Relaxed structures: P63/mmc BaAgSb(0001) on P3121 AlPO4(0001)

2 cells of BaAgSb(0001) on 2 of AlPO4(0001), with [2-1-10] along [2-1-10]; the film is strained by +1.0% and +1.0% in the plane and −0.8% along its normal. The learned potential PET-MAD placed the film on the substrate, for up to three pairs of terminations. DFT then relaxed up to 6 Å on each side of the interface, with the rest of the substrate held and the rest of the film rigid, and the same atoms of each slab alone.

The interface (10 Ag, 12 Al, 10 Ba, 48 O, 12 P and 10 Sb atoms), relaxed in r2SCAN+rVV10:
102
Lattice="-2.446 4.2365 0 -7.3379 -4.2365 0 0 0 57.6" pbc="T T F"
O -7.253 0.199 6.865
O -1.966 0.262 7.123
O -8.403 -1.627 8.247
O -3.708 -1.406 8.217
P -7.622 -0.267 8.188
Al -0.705 0.899 8.207
P -2.92 -0.179 8.278
O -6.313 -3.398 8.816
O -3.616 1.078 8.824
O -6.567 -0.412 9.312
O -1.594 -0.312 9.356
Al -6.031 -1.939 9.998
Al -3.649 2.307 10.043
O -4.549 -1.753 10.831
O -2.12 2.515 10.84
O -7.143 -2.449 11.272
O -4.676 1.803 11.344
P -6.07 1.966 11.924
P -1.183 1.973 11.911
O -6.548 0.618 12.446
O -1.656 0.618 12.446
O -8.492 -1.275 13.08
O -3.6 -1.275 13.08
Al -7.527 0 13.749
Al -2.635 0 13.749
O -6.046 -2.962 14.418
O -3.6 1.275 14.418
O -6.548 -0.618 15.051
O -1.656 -0.618 15.051
P -6.019 -1.952 15.563
P -3.573 2.284 15.563
O -4.599 -1.743 16.074
O -2.153 2.494 16.074
O -6.88 -2.48 16.707
O -4.434 1.756 16.707
Al -6.021 1.955 17.376
Al -1.129 1.955 17.376
O -6.642 0.482 18.045
O -1.75 0.481 18.045
O -8.421 -1.125 18.679
O -3.529 -1.125 18.679
P -7.529 0 19.19
P -2.638 0 19.19
O -5.975 -3.111 19.701
O -3.529 1.125 19.701
O -6.642 -0.482 20.335
O -1.75 -0.481 20.335
Al -6.021 -1.955 21.004
Al -3.575 2.282 21.004
O -4.434 -1.756 21.673
O -1.988 2.48 21.673
O -7.045 -2.494 22.307
O -4.599 1.743 22.307
P -8.463 -2.233 22.845
P -6.001 2.004 22.827
O -6.492 0.68 23.419
O -1.647 0.712 23.462
O -3.573 -1.154 23.895
O -8.484 -1.139 23.922
Al -7.591 0.145 24.65
Al -2.744 0.119 24.726
O -5.926 -2.633 25.233
O -3.636 1.524 25.239
O -6.866 -0.542 26.107
O -1.722 -0.437 26.061
P -5.728 -1.54 26.292
O -4.364 -0.84 26.365
P -3.807 2.344 26.52
O -4.988 1.787 27.35
O -2.561 2.452 27.362
O -5.688 -2.211 27.703
Al -3.933 -1.595 28.039
Ba -0.696 0.855 28.366
Sb -3.4 -0.668 30.417
Ag -3.374 2.172 30.516
Ag -5.843 -2.123 30.704
Sb -8.259 -0.696 30.792
Ba -5.841 0.717 32.819
Ba -0.946 0.706 32.86
Sb -5.846 -2.119 35.116
Ag -8.292 -0.707 35.116
Ag -3.4 -0.707 35.116
Sb -3.4 2.117 35.116
Ba -5.846 0.705 37.399
Ba -0.954 0.705 37.399
Ag -5.846 -2.119 39.683
Sb -8.292 -0.707 39.683
Sb -3.4 -0.707 39.683
Ag -3.4 2.117 39.683
Ba -5.846 0.705 41.967
Ba -0.954 0.705 41.967
Sb -5.846 -2.119 44.251
Ag -8.292 -0.707 44.251
Ag -3.4 -0.707 44.251
Sb -3.4 2.117 44.251
Ba -5.823 0.717 46.512
Ba -0.978 0.692 46.58
Ag -5.899 -2.15 48.673
Sb -8.285 -0.702 48.747
Ag -3.338 2.155 48.905
Sb -3.403 -0.709 48.95
Ba -5.958 0.641 50.72

The strained slab of P63/mmc BaAgSb(0001) alone (10 Ag, 10 Ba and 10 Sb atoms), relaxed in r2SCAN+rVV10:
30
Lattice="-2.446 4.2365 0 -7.3379 -4.2365 0 0 0 35.84" pbc="T T F"
Ba -1.051 0.633 6.912
Sb -8.273 -0.713 8.641
Ag -5.792 -2.105 8.679
Sb -3.393 -0.72 8.866
Ag -3.437 2.079 8.909
Ba -5.865 0.677 11.023
Ba -0.936 0.699 11.11
Sb -5.843 -2.135 13.354
Ag -8.289 -0.723 13.354
Ag -3.397 -0.723 13.354
Sb -3.397 2.102 13.354
Ba -5.843 0.689 15.638
Ba -0.952 0.689 15.638
Ag -5.843 -2.135 17.922
Sb -8.289 -0.723 17.922
Sb -3.397 -0.723 17.922
Ag -3.397 2.102 17.922
Ba -5.843 0.689 20.205
Ba -0.952 0.689 20.205
Sb -5.843 -2.135 22.489
Ag -8.289 -0.723 22.489
Ag -3.397 -0.723 22.489
Sb -3.397 2.102 22.489
Ba -5.821 0.701 24.751
Ba -0.976 0.676 24.818
Ag -5.897 -2.166 26.911
Sb -8.283 -0.718 26.985
Ag -3.336 2.139 27.144
Sb -3.401 -0.725 27.188
Ba -5.956 0.625 28.958
